Relaxed surfaces of ZrTeRu (F-43m)

Miller indices refer to the conventional cell with roughly a = 6.3 Å. A slab's termination, or an adsorbate's site, needn't be the most stable one. Unless it was free, the lattice is the bulk crystal's, which may come from another functional.

A (110) slab (4 Ru, 4 Te and 4 Zr atoms), relaxed in RPBE:
12
Lattice="4.4933 0 0 0 6.3544 0 0 0 21.7399" pbc="T T F"
Te 0 3.284 7.316
Zr 0 0.04 7.643
Ru 2.247 1.532 7.708
Zr 2.247 3.122 9.679
Ru 0 4.792 9.735
Te 2.247 6.294 9.804
Te 0 3.116 11.936
Ru 2.247 1.615 12.005
Zr 0 6.3 12.061
Ru 0 4.709 14.032
Zr 2.247 3.217 14.097
Te 2.247 0.107 14.424

A (110) slab with C added as an adsorbate (1 C, 8 Ru, 8 Te and 8 Zr atoms), relaxed in RPBE with the first 12 atoms held:
25
Lattice="4.4933 6.3544 0 -4.4933 6.3544 0 0 0 21.7399" pbc="T T F"
Te 0 3.284 6.066
Te 0 9.638 6.066
Zr 0 0.04 6.393
Zr 0 6.394 6.393
Ru -2.247 7.886 6.458
Ru 2.247 7.886 6.458
Zr -2.247 9.477 8.429
Zr 2.247 9.477 8.429
Ru 0 4.792 8.485
Ru 0 11.146 8.485
Te -2.247 6.294 8.554
Te 2.247 6.294 8.554
Te 0.008 3.111 10.682
Ru -2.238 7.916 10.742
Te -0.008 9.495 10.719
Zr -0.001 6.285 10.812
Ru 2.252 7.948 10.756
Zr -0.003 12.678 10.752
Ru -0.029 4.642 12.81
Zr -2.163 3.063 12.931
Zr -2.363 9.354 13.01
Te -2.304 6.313 13.089
Te 2.308 6.344 13.074
Ru 0.029 10.861 13.055
C -0.642 9.754 14.273
